Relaxed structures from a DFT study of the reaction O-Si(OEt)3* + H → O-Si(OEt)2(OCHMe)* + H2 (hydrogen abstraction by a radical; following O-H* + Si(OEt)4 → O-Si(OEt)3* + EtOH; the grafted Si is bonded to one O of the surface) on α-cristobalite SiO2(101) with 4.9 single silanols per nm²

They can include metastable forms, forms that only their symmetry keeps from distorting, and reference structures, such as a clean host or a free molecule. Many lattices were held, and may come from another functional. Learned potentials proposed many of the starting structures, and made any amorphous part.

A free molecule (8 C, 20 H, 4 O and 1 Si atoms), relaxed in r2SCAN+rVV10:
33
pbc="F F F"
Si -0.018 -0.002 -0.006
C -1.35 -3.098 0.125
C -1.984 -1.825 -0.396
O -1.007 -0.92 -0.914
H -0.678 -2.884 0.959
H -0.774 -3.59 -0.662
H -2.123 -3.789 0.473
H -2.557 -1.327 0.394
H -2.667 -2.045 -1.223
C 0.184 2.411 2.307
C -0.374 1.014 2.479
O -0.909 0.504 1.256
H 0.547 2.793 3.266
H 1.017 2.413 1.599
H -0.585 3.09 1.932
H 0.4 0.332 2.849
H -1.199 1.014 3.198
C 2.333 -2.188 -1.028
C 2.492 -1.023 -0.074
O 1.28 -0.745 0.63
H 2.007 -3.082 -0.492
H 1.591 -1.961 -1.799
H 3.285 -2.405 -1.52
H 3.244 -1.248 0.688
H 2.813 -0.124 -0.612
C -1.099 2.884 -1.407
C -0.196 1.824 -2.002
O 0.562 1.151 -0.995
H -0.514 3.614 -0.843
H -1.637 3.41 -2.201
H -1.833 2.436 -0.732
H -0.782 1.09 -2.567
H 0.531 2.275 -2.684

A slab (6 C, 30 H, 67 O and 33 Si atoms), relaxed in r2SCAN+rVV10 with the first 40 atoms held:
136
Lattice="12.8567 0 0 -2.0524 12.6918 0 0 0 25" pbc="T T F"
H 7.08 2.814 6
H 3.353 5.987 6
H -0.375 9.16 6
H 8.755 12.333 6
H 1.73 0.184 6.474
H 10.859 3.357 6.474
H 7.132 6.53 6.474
H 3.405 9.703 6.474
O 5.86 1.102 7.332
O 2.133 4.275 7.332
O 11.262 7.448 7.332
O 7.535 10.621 7.332
Si 6.589 2.542 7.355
Si 2.862 5.715 7.355
Si -0.866 8.888 7.355
Si 8.264 12.061 7.355
Si 2.254 0.295 7.843
O 9.267 0.518 7.774
Si 11.383 3.467 7.843
O 5.539 3.691 7.774
Si 7.656 6.64 7.843
O 1.812 6.864 7.774
Si 3.929 9.813 7.843
O 10.941 10.037 7.774
O 0 2.816 7.898
O 9.129 5.989 7.898
O 5.402 9.162 7.898
O 1.675 12.335 7.898
Si 5.232 0.017 8.345
O 2.383 1.84 8.29
Si 1.505 3.19 8.345
O 11.512 5.013 8.29
Si 10.634 6.363 8.345
O 7.785 8.186 8.29
Si 6.907 9.536 8.345
O 4.058 11.358 8.29
O 7.806 2.577 8.414
O 4.078 5.75 8.414
O 0.351 8.923 8.414
O 9.481 12.096 8.414
Si 10.773 11.238 8.846
Si 9.111 1.722 8.851
O 10.409 2.681 8.864
Si 5.378 4.89 8.853
O 6.68 5.847 8.866
Si 1.651 8.066 8.855
O 2.953 9.021 8.867
O -0.772 12.184 8.87
O 5.25 0.623 9.847
O 1.531 3.842 9.815
O 10.684 7.012 9.819
O 6.918 10.17 9.83
O 5.19 4.29 10.343
O 10.491 10.663 10.328
O 8.956 1.156 10.354
O 1.462 7.499 10.359
O 0.16 2.109 11.231
O 9.218 5.324 11.188
Si 10.004 6.738 11.248
Si 4.618 0.372 11.313
Si 0.891 3.556 11.261
O 5.471 8.516 11.259
Si 6.268 9.929 11.286
O 1.756 11.655 11.277
O -0.166 4.729 11.614
O 8.976 7.932 11.585
O 3.609 1.583 11.674
O 5.279 11.144 11.655
Si 11.035 10.818 11.839
Si 9.445 1.377 11.884
Si 5.682 4.505 11.872
Si 1.931 7.674 11.9
O -0.357 10.145 11.917
O 10.916 0.762 12.144
O 7.162 3.903 12.109
O 3.407 7.075 12.142
O 5.795 6.077 12.217
O 9.567 2.945 12.263
Si 8.703 4.303 12.344
O 2.013 9.232 12.337
Si 1.137 10.589 12.322
O -1.649 12.366 12.267
O 5.769 0.352 12.448
Si 12.476 1.086 12.377
O 2.066 3.616 12.364
O 11.155 6.74 12.387
Si 4.96 7.449 12.373
O 7.446 9.912 12.396
Si -0.388 5.866 12.747
Si 8.755 9.039 12.747
O 8.379 0.628 12.824
Si 3.366 2.743 12.785
O 4.655 3.724 12.848
O 0.887 6.86 12.836
O 10.03 10.035 12.84
Si 5.098 12.267 12.821
O -0.113 1.768 13.835
O 8.91 5.036 13.793
O 1.117 11.269 13.784
O 5.161 8.065 13.861
H 0.817 1.794 14.118
H 9.813 4.989 14.145
H 6.068 8.26 14.135
O 2.946 2.125 14.219
O -0.741 5.16 14.174
H 8.653 7.344 14.2
O 8.452 8.29 14.162
H -0.385 4.275 14.324
O 5.078 11.651 14.303
H 3.486 1.423 14.65
H 4.377 11.054 14.625
H -0.467 8.9 14.74
H 2.99 8.356 15.016
H 6.472 1.628 15.181
H -1.184 11.265 15.159
Si 1.673 11.316 15.299
H 10.761 8.956 15.424
O 4.267 0.152 15.489
O 2.966 10.354 15.525
C -1.042 9.163 15.634
H 5.186 2.635 15.878
C 2.901 8.963 15.919
C -0.865 10.621 15.988
C 5.89 1.826 16.084
O 0.502 10.912 16.33
H 1.928 8.776 16.384
H 4.989 8.918 16.415
C 5.172 0.578 16.534
H -0.717 8.523 16.458
H 3.83 12.461 16.729
H 6.576 2.159 16.867
C 4.03 8.676 16.876
H -1.46 10.885 16.866
H 4.034 7.616 17.139
H 4.584 0.758 17.441
H 3.921 9.262 17.792

A slab (6 C, 30 H, 67 O and 33 Si atoms), relaxed in r2SCAN+rVV10 with the first 40 atoms held:
136
Lattice="12.8567 0 0 -2.0524 12.6918 0 0 0 25" pbc="T T F"
H 7.08 2.814 6
H 3.353 5.987 6
H -0.375 9.16 6
H 8.755 12.333 6
H 1.73 0.184 6.474
H 10.859 3.357 6.474
H 7.132 6.53 6.474
H 3.405 9.703 6.474
O 5.86 1.102 7.332
O 2.133 4.275 7.332
O 11.262 7.448 7.332
O 7.535 10.621 7.332
Si 6.589 2.542 7.355
Si 2.862 5.715 7.355
Si -0.866 8.888 7.355
Si 8.264 12.061 7.355
Si 2.254 0.295 7.843
O 9.267 0.518 7.774
Si 11.383 3.467 7.843
O 5.539 3.691 7.774
Si 7.656 6.64 7.843
O 1.812 6.864 7.774
Si 3.929 9.813 7.843
O 10.941 10.037 7.774
O 0 2.816 7.898
O 9.129 5.989 7.898
O 5.402 9.162 7.898
O 1.675 12.335 7.898
Si 5.232 0.017 8.345
O 2.383 1.84 8.29
Si 1.505 3.19 8.345
O 11.512 5.013 8.29
Si 10.634 6.363 8.345
O 7.785 8.186 8.29
Si 6.907 9.536 8.345
O 4.058 11.358 8.29
O 7.806 2.577 8.414
O 4.078 5.75 8.414
O 0.351 8.923 8.414
O 9.481 12.096 8.414
Si 10.772 11.238 8.846
Si 9.11 1.721 8.852
O 10.409 2.68 8.865
Si 5.378 4.89 8.852
O 6.68 5.847 8.866
Si 1.652 8.066 8.855
O 2.954 9.022 8.867
O -0.772 12.184 8.87
O 5.248 0.626 9.845
O 1.533 3.843 9.815
O 10.68 7.007 9.822
O 6.919 10.178 9.826
O 5.191 4.288 10.34
O 10.489 10.663 10.328
O 8.951 1.153 10.355
O 1.471 7.508 10.364
O 0.159 2.108 11.227
O 9.224 5.319 11.203
Si 4.621 0.378 11.312
Si 0.888 3.556 11.258
Si 10.009 6.735 11.257
O 5.493 8.515 11.259
Si 6.278 9.934 11.284
O 1.765 11.658 11.289
O -0.17 4.727 11.609
O 8.982 7.929 11.599
O 3.611 1.59 11.671
O 5.275 11.138 11.657
Si 11.04 10.814 11.837
Si 9.443 1.366 11.885
Si 5.688 4.506 11.867
Si 1.941 7.683 11.906
O -0.35 10.147 11.905
O 10.917 0.753 12.136
O 7.164 3.896 12.106
O 3.422 7.094 12.148
O 5.806 6.076 12.208
O 9.565 2.933 12.27
Si 1.136 10.597 12.334
O -1.645 12.365 12.265
O 5.78 0.365 12.438
Si 12.476 1.082 12.37
O 2.06 3.618 12.364
Si 8.704 4.294 12.352
O 11.164 6.738 12.392
Si 4.98 7.453 12.374
O 2.012 9.239 12.356
O 7.463 9.933 12.385
Si -0.378 5.863 12.746
O 8.387 0.608 12.833
Si 3.367 2.753 12.778
O 4.654 3.735 12.843
O 0.901 6.851 12.831
Si 8.759 9.046 12.752
O 10.045 10.029 12.844
Si 5.093 12.263 12.819
O -0.119 1.765 13.83
O 8.905 5.013 13.807
O 1.092 11.284 13.791
O 5.192 8.064 13.861
H 0.81 1.793 14.115
H 6.098 8.251 14.144
O 2.96 2.132 14.216
H 9.804 4.965 14.163
O -0.713 5.153 14.175
H 8.67 7.381 14.241
O 8.422 8.311 14.165
H -0.373 4.259 14.305
O 5.051 11.639 14.302
H 3.542 1.444 14.622
H 4.334 11.065 14.616
H 3.117 8.51 14.824
H 6.578 1.71 15.1
H 0.617 8.677 15.129
H -1.1 11.962 15.052
Si 1.629 11.426 15.31
O 4.4 0.205 15.356
C 2.685 8.909 15.742
O 2.788 10.353 15.661
H 5.265 2.709 15.754
C 5.973 1.909 15.986
H 1.314 7.297 15.969
C 1.281 8.39 15.951
C -0.913 11.857 16.128
O 0.397 11.307 16.345
C 5.258 0.657 16.43
H 1.701 1.228 16.447
H -1.626 11.124 16.516
H 3.336 8.612 16.569
H -0.021 0.884 16.68
H 3.919 12.552 16.658
C 0.989 0.493 16.835
H 6.635 2.259 16.782
H 0.848 8.748 16.886
H 4.638 0.84 17.316
H 1.161 0.379 17.908

A slab (6 C, 30 H, 67 O and 33 Si atoms), relaxed in r2SCAN+rVV10 with the first 40 atoms held:
136
Lattice="12.8567 0 0 -2.0524 12.6918 0 0 0 25" pbc="T T F"
H 7.08 2.814 6
H 3.353 5.987 6
H -0.375 9.16 6
H 8.755 12.333 6
H 1.73 0.184 6.474
H 10.859 3.357 6.474
H 7.132 6.53 6.474
H 3.405 9.703 6.474
O 5.86 1.102 7.332
O 2.133 4.275 7.332
O 11.262 7.448 7.332
O 7.535 10.621 7.332
Si 6.589 2.542 7.355
Si 2.862 5.715 7.355
Si -0.866 8.888 7.355
Si 8.264 12.061 7.355
Si 2.254 0.294 7.843
O 9.266 0.518 7.774
Si 11.383 3.467 7.843
O 5.539 3.691 7.774
Si 7.656 6.64 7.843
O 1.812 6.864 7.774
Si 3.929 9.813 7.843
O 10.942 10.037 7.774
O 0 2.816 7.898
O 9.129 5.989 7.898
O 5.402 9.162 7.898
O 1.675 12.335 7.898
Si 5.232 0.017 8.345
O 2.383 1.84 8.29
Si 1.505 3.19 8.345
O 11.512 5.013 8.29
Si 10.634 6.363 8.345
O 7.785 8.186 8.29
Si 6.907 9.536 8.345
O 4.058 11.358 8.29
O 7.806 2.577 8.414
O 4.078 5.75 8.414
O 0.351 8.923 8.414
O 9.48 12.096 8.414
Si 10.773 11.238 8.846
Si 9.11 1.721 8.852
O 10.409 2.68 8.864
Si 5.378 4.89 8.853
O 6.679 5.848 8.866
Si 1.651 8.066 8.855
O 2.955 9.021 8.868
O -0.772 12.184 8.87
O 5.252 0.627 9.846
O 1.53 3.845 9.814
O 10.684 7.013 9.819
O 6.917 10.17 9.83
O 5.188 4.291 10.343
O 10.494 10.664 10.329
O 8.957 1.155 10.355
O 1.461 7.502 10.36
O 0.159 2.114 11.233
O 9.216 5.328 11.19
Si 10.005 6.741 11.249
Si 4.62 0.376 11.312
Si 0.89 3.561 11.261
O 5.473 8.519 11.267
Si 6.27 9.932 11.288
O 1.76 11.657 11.269
O -0.165 4.735 11.613
O 8.978 7.937 11.586
O 3.609 1.585 11.674
O 5.281 11.147 11.656
Si 11.038 10.822 11.84
Si 9.446 1.379 11.884
Si 5.682 4.507 11.872
Si 1.931 7.679 11.9
O -0.353 10.151 11.921
O 10.916 0.765 12.145
O 7.162 3.904 12.107
O 3.407 7.077 12.139
O 5.795 6.078 12.218
O 9.567 2.948 12.262
Si 8.702 4.305 12.344
O 2.016 9.237 12.337
Si 1.143 10.596 12.32
O -1.648 12.371 12.267
O 5.771 0.354 12.447
Si 12.477 1.09 12.379
O 2.069 3.622 12.36
O 11.155 6.743 12.388
Si 4.958 7.45 12.376
O 7.45 9.918 12.397
Si -0.387 5.87 12.748
Si 8.758 9.043 12.748
O 8.379 0.631 12.825
Si 3.365 2.746 12.783
O 4.655 3.726 12.848
O 0.887 6.865 12.836
O 10.034 10.038 12.841
Si 5.099 12.27 12.822
O -0.111 1.771 13.836
O 8.906 5.035 13.794
O 1.133 11.286 13.778
O 5.154 8.061 13.867
H 0.819 1.795 14.12
H 6.058 8.262 14.144
O 2.938 2.132 14.217
H 9.805 4.985 14.151
O -0.737 5.163 14.174
H 8.651 7.347 14.199
O 8.457 8.294 14.164
H -0.379 4.279 14.324
O 5.077 11.654 14.305
H 4.37 11.066 14.632
H 3.48 1.435 14.655
H -0.366 8.873 14.713
H 6.419 1.692 15.123
H 2.997 8.374 15.069
H -1.188 11.211 15.108
Si 1.671 11.338 15.299
H 10.845 8.871 15.358
O 4.259 0.175 15.498
O 2.967 10.382 15.537
C -0.973 9.118 15.591
H 5.151 2.674 15.887
C -0.86 10.583 15.945
C 2.914 9 15.961
C 5.874 1.87 16.053
O 0.486 10.933 16.315
H -0.644 8.492 16.425
H 1.946 8.817 16.438
H 5.007 8.978 16.435
C 5.192 0.607 16.516
H 3.87 12.501 16.679
H 6.588 2.203 16.81
H -1.484 10.826 16.809
C 4.054 8.737 16.91
H 4.069 7.681 17.19
H 4.631 0.77 17.443
H 3.951 9.338 17.817

A slab (6 C, 31 H, 67 O and 33 Si atoms, net moment 1 μB), relaxed in r2SCAN+rVV10 with the first 40 atoms held:
137
Lattice="12.8567 0 0 -2.0524 12.6918 0 0 0 25" pbc="T T F"
H 7.08 2.814 6
H 3.353 5.987 6
H -0.375 9.16 6
H 8.755 12.333 6
H 1.73 0.184 6.474
H 10.859 3.357 6.474
H 7.132 6.53 6.474
H 3.405 9.703 6.474
O 5.86 1.102 7.332
O 2.133 4.275 7.332
O 11.262 7.448 7.332
O 7.535 10.621 7.332
Si 6.589 2.542 7.355
Si 2.862 5.715 7.355
Si -0.866 8.888 7.355
Si 8.264 12.061 7.355
Si 2.254 0.294 7.843
O 9.266 0.518 7.774
Si 11.383 3.467 7.843
O 5.539 3.691 7.774
Si 7.656 6.64 7.843
O 1.812 6.864 7.774
Si 3.929 9.813 7.843
O 10.942 10.037 7.774
O 0 2.816 7.898
O 9.129 5.989 7.898
O 5.402 9.162 7.898
O 1.675 12.335 7.898
Si 5.232 0.017 8.345
O 2.383 1.84 8.29
Si 1.505 3.19 8.345
O 11.512 5.013 8.29
Si 10.634 6.363 8.345
O 7.785 8.186 8.29
Si 6.907 9.536 8.345
O 4.058 11.358 8.29
O 7.806 2.577 8.414
O 4.078 5.75 8.414
O 0.351 8.923 8.414
O 9.48 12.096 8.414
Si 10.772 11.238 8.846
Si 9.111 1.721 8.851
O 10.409 2.681 8.864
Si 5.378 4.89 8.853
O 6.68 5.847 8.866
Si 1.651 8.065 8.855
O 2.953 9.021 8.867
O -0.773 12.184 8.87
O 5.255 0.627 9.844
O 1.53 3.846 9.814
O 10.687 7.016 9.816
O 6.916 10.173 9.829
O 5.189 4.29 10.341
O 10.492 10.661 10.327
O 8.959 1.154 10.353
O 1.463 7.499 10.359
O 0.158 2.116 11.232
O 9.22 5.331 11.182
Si 10.007 6.744 11.246
Si 4.62 0.377 11.309
Si 0.891 3.562 11.261
O 5.475 8.521 11.263
Si 6.27 9.935 11.287
O 1.758 11.659 11.266
O -0.164 4.737 11.614
O 8.978 7.938 11.581
O 3.609 1.588 11.665
O 5.281 11.149 11.659
Si 11.038 10.82 11.837
Si 9.447 1.38 11.883
Si 5.685 4.507 11.869
Si 1.934 7.679 11.899
O -0.353 10.149 11.914
O 10.918 0.767 12.146
O 7.166 3.908 12.101
O 3.41 7.08 12.14
O 5.798 6.08 12.211
O 9.572 2.951 12.253
Si 8.707 4.308 12.337
O 2.017 9.238 12.331
Si 1.142 10.595 12.316
O -1.648 12.369 12.26
O 5.768 0.357 12.445
Si 12.479 1.09 12.378
O 2.07 3.623 12.359
O 11.157 6.746 12.385
Si 4.963 7.452 12.374
O 7.452 9.921 12.393
Si -0.386 5.874 12.747
Si 8.757 9.044 12.744
O 8.379 0.635 12.824
Si 3.367 2.747 12.778
O 4.659 3.725 12.845
O 0.89 6.866 12.836
O 10.035 10.037 12.839
Si 5.097 12.275 12.823
O -0.103 1.765 13.836
O 8.916 5.041 13.786
O 1.129 11.281 13.775
O 5.161 8.061 13.865
H 0.827 1.785 14.121
H 9.814 4.985 14.144
H 6.065 8.259 14.146
O 2.944 2.124 14.209
O -0.741 5.171 14.175
H 8.655 7.349 14.199
O 8.45 8.293 14.157
H -0.365 4.298 14.341
O 5.072 11.664 14.308
H 3.486 1.431 14.649
H 4.371 11.069 14.634
H -0.45 8.896 14.721
H 3 8.383 14.973
H -1.197 11.254 15.121
H 6.325 1.838 15.26
Si 1.665 11.329 15.297
H 10.773 8.936 15.394
O 4.259 0.165 15.502
O 2.953 10.365 15.538
C -1.035 9.158 15.609
C 2.862 8.963 15.888
C -0.879 10.62 15.957
H 4.983 2.68 16.065
C 5.755 1.917 16.189
H 1.864 8.767 16.291
O 0.479 10.93 16.313
H -0.709 8.526 16.439
H 4.917 8.891 16.503
C 5.155 0.583 16.553
H 3.878 12.514 16.676
H -1.488 10.883 16.825
C 3.931 8.636 16.898
H 6.432 2.242 16.983
H 3.917 7.564 17.114
H 4.58 0.65 17.496
H 3.771 9.183 17.829
H 3.804 0.931 19.101

A slab (6 C, 31 H, 67 O and 33 Si atoms, net moment 1 μB), relaxed in r2SCAN+rVV10 with the first 40 atoms held:
137
Lattice="12.8567 0 0 -2.0524 12.6918 0 0 0 25" pbc="T T F"
H 7.08 2.814 6
H 3.353 5.987 6
H -0.375 9.16 6
H 8.755 12.333 6
H 1.73 0.184 6.474
H 10.859 3.357 6.474
H 7.132 6.53 6.474
H 3.405 9.703 6.474
O 5.86 1.102 7.332
O 2.133 4.275 7.332
O 11.262 7.448 7.332
O 7.535 10.621 7.332
Si 6.589 2.542 7.355
Si 2.862 5.715 7.355
Si -0.866 8.888 7.355
Si 8.264 12.061 7.355
Si 2.254 0.294 7.843
O 9.266 0.518 7.774
Si 11.383 3.467 7.843
O 5.539 3.691 7.774
Si 7.656 6.64 7.843
O 1.812 6.864 7.774
Si 3.929 9.813 7.843
O 10.942 10.037 7.774
O 0 2.816 7.898
O 9.129 5.989 7.898
O 5.402 9.162 7.898
O 1.675 12.335 7.898
Si 5.232 0.017 8.345
O 2.383 1.84 8.29
Si 1.505 3.19 8.345
O 11.512 5.013 8.29
Si 10.634 6.363 8.345
O 7.785 8.186 8.29
Si 6.907 9.536 8.345
O 4.058 11.358 8.29
O 7.806 2.577 8.414
O 4.078 5.75 8.414
O 0.351 8.923 8.414
O 9.48 12.096 8.414
Si 10.773 11.238 8.846
Si 9.111 1.722 8.851
O 10.41 2.681 8.864
Si 5.378 4.89 8.854
O 6.68 5.847 8.867
Si 1.651 8.065 8.855
O 2.953 9.021 8.868
O -0.772 12.184 8.87
O 5.253 0.625 9.847
O 1.527 3.847 9.813
O 10.682 7.013 9.818
O 6.915 10.17 9.831
O 5.189 4.294 10.345
O 10.494 10.666 10.33
O 8.958 1.155 10.354
O 1.462 7.501 10.36
O 0.161 2.115 11.236
O 9.212 5.333 11.193
Si 10.002 6.745 11.249
Si 4.62 0.376 11.313
Si 0.887 3.564 11.26
O 5.472 8.521 11.274
Si 6.269 9.935 11.29
O 1.76 11.657 11.274
O -0.17 4.735 11.615
O 8.976 7.942 11.585
O 3.609 1.586 11.672
O 5.279 11.151 11.656
Si 11.036 10.823 11.842
Si 9.446 1.381 11.883
Si 5.683 4.509 11.874
Si 1.931 7.676 11.901
O -0.355 10.151 11.922
O 10.917 0.766 12.146
O 7.162 3.904 12.109
O 3.407 7.076 12.142
O 5.795 6.079 12.225
O 9.57 2.95 12.257
Si 8.703 4.306 12.346
O 2.015 9.234 12.338
Si 1.142 10.592 12.32
O -1.647 12.372 12.27
Si 12.477 1.091 12.382
O 2.07 3.629 12.355
O 11.153 6.747 12.388
Si 4.958 7.451 12.383
O 7.449 9.925 12.397
O 5.768 0.356 12.451
Si -0.391 5.872 12.749
Si 8.755 9.047 12.748
O 8.378 0.637 12.824
Si 3.363 2.751 12.777
O 4.657 3.724 12.849
O 0.886 6.863 12.837
O 10.033 10.04 12.843
Si 5.099 12.274 12.823
O -0.115 1.771 13.84
O 8.907 5.031 13.799
O 1.131 11.279 13.78
O 5.149 8.063 13.874
H 0.814 1.797 14.126
O 2.927 2.137 14.209
H 9.808 4.984 14.153
O -0.745 5.167 14.175
H 8.654 7.353 14.204
H 6.054 8.258 14.155
O 8.45 8.298 14.163
H -0.382 4.287 14.332
O 5.085 11.659 14.305
H 4.386 11.066 14.638
H 3.467 1.448 14.65
H -0.419 8.904 14.719
H 3.036 8.349 15.134
H -1.194 11.252 15.144
H 6.373 1.889 15.184
Si 1.673 11.314 15.298
H 10.804 8.92 15.393
O 4.27 0.161 15.491
O 2.971 10.369 15.533
C -1.006 9.151 15.61
H 5.043 2.69 16.026
C 2.939 9.001 16.005
C -0.865 10.611 15.971
C 5.804 1.909 16.128
O 0.494 10.932 16.321
C 5.201 0.596 16.423
H -0.672 8.515 16.434
H 1.973 8.82 16.486
H 5.031 9.028 16.484
H -1.468 10.86 16.848
H 6.492 2.196 16.924
H 3.681 12.5 16.946
C 4.08 8.795 16.966
H 4.108 7.753 17.294
H 2.861 1.526 17.494
H 2.207 1.884 17.508
H 3.966 9.432 17.846

A slab (6 C, 29 H, 67 O and 33 Si atoms, net moment 1 μB), relaxed in r2SCAN+rVV10 with the first 40 atoms held:
135
Lattice="12.8567 0 0 -2.0524 12.6918 0 0 0 25" pbc="T T F"
H 7.08 2.814 6
H 3.353 5.987 6
H -0.375 9.16 6
H 8.755 12.333 6
H 1.73 0.184 6.474
H 10.859 3.357 6.474
H 7.132 6.53 6.474
H 3.405 9.703 6.474
O 5.86 1.102 7.332
O 2.133 4.275 7.332
O 11.262 7.448 7.332
O 7.535 10.621 7.332
Si 6.589 2.542 7.355
Si 2.862 5.715 7.355
Si -0.866 8.888 7.355
Si 8.264 12.061 7.355
Si 2.254 0.294 7.843
O 9.266 0.518 7.774
Si 11.383 3.467 7.843
O 5.539 3.691 7.774
Si 7.656 6.64 7.843
O 1.812 6.864 7.774
Si 3.929 9.813 7.843
O 10.942 10.037 7.774
O 0 2.816 7.898
O 9.129 5.989 7.898
O 5.402 9.162 7.898
O 1.675 12.335 7.898
Si 5.232 0.017 8.345
O 2.383 1.84 8.29
Si 1.505 3.19 8.345
O 11.512 5.013 8.29
Si 10.634 6.363 8.345
O 7.785 8.186 8.29
Si 6.907 9.536 8.345
O 4.058 11.358 8.29
O 7.806 2.577 8.414
O 4.078 5.75 8.414
O 0.351 8.923 8.414
O 9.48 12.096 8.414
Si 10.773 11.238 8.848
Si 9.11 1.721 8.851
O 10.409 2.68 8.864
Si 5.378 4.89 8.854
O 6.679 5.847 8.865
Si 1.651 8.065 8.855
O 2.954 9.021 8.867
O -0.773 12.185 8.869
O 5.254 0.633 9.843
O 1.529 3.848 9.812
O 10.679 7.013 9.818
O 6.913 10.171 9.83
O 5.19 4.294 10.345
O 10.506 10.667 10.335
O 8.953 1.152 10.352
O 1.46 7.499 10.359
O 0.151 2.12 11.229
O 9.207 5.336 11.193
O 1.761 11.656 11.25
Si 4.617 0.378 11.306
Si 0.884 3.566 11.256
Si 10 6.748 11.25
O 5.475 8.518 11.271
Si 6.269 9.933 11.289
O -0.169 4.742 11.604
O 8.977 7.946 11.589
O 3.603 1.585 11.671
O 5.275 11.145 11.66
Si 9.441 1.381 11.881
Si 5.68 4.508 11.875
Si 1.93 7.677 11.899
O -0.349 10.163 11.945
Si 11.041 10.829 11.851
O 10.912 0.767 12.142
O 7.159 3.905 12.113
O 3.406 7.076 12.14
O 9.565 2.95 12.25
O 5.793 6.078 12.226
Si 8.7 4.307 12.346
O 2.021 9.237 12.328
Si 1.156 10.6 12.314
O -1.65 12.38 12.272
O 5.764 0.355 12.445
Si 12.471 1.098 12.378
O 2.063 3.626 12.354
O 11.152 6.748 12.387
Si 4.956 7.451 12.38
O 7.45 9.93 12.395
Si -0.391 5.872 12.744
O 8.373 0.635 12.823
Si 3.357 2.749 12.778
O 4.65 3.724 12.847
O 0.885 6.865 12.836
Si 8.755 9.052 12.752
O 10.034 10.043 12.846
Si 5.093 12.274 12.819
O -0.121 1.783 13.834
O 8.913 5.027 13.799
O 1.193 11.307 13.763
O 5.149 8.067 13.87
H 0.809 1.816 14.117
H 9.815 4.974 14.15
O 2.923 2.137 14.211
O -0.745 5.157 14.166
H 8.669 7.371 14.223
H 6.056 8.251 14.15
O 8.434 8.306 14.163
H -0.389 4.272 14.314
O 5.07 11.668 14.308
H 4.376 11.069 14.635
H 3.466 1.447 14.656
H 6.443 1.662 15.1
H 2.973 8.407 15.074
Si 1.686 11.358 15.294
H -1.105 11.931 15.285
O 4.242 0.201 15.511
H 11.22 9.199 15.637
O 2.955 10.401 15.606
H 5.181 2.692 15.81
C 5.888 1.884 16.014
C 2.898 9.004 15.986
C -0.88 11.165 16.023
H 10.016 10.37 16.18
C 11.052 10.054 16.314
O 0.457 10.905 16.258
H 4.995 8.965 16.436
C 5.181 0.651 16.518
H 1.933 8.811 16.465
H 3.84 12.536 16.712
H 6.598 2.233 16.769
C 4.047 8.714 16.916
H 4.063 7.651 17.168
H 11.183 9.685 17.336
H 4.618 0.857 17.435
H 3.956 9.291 17.839
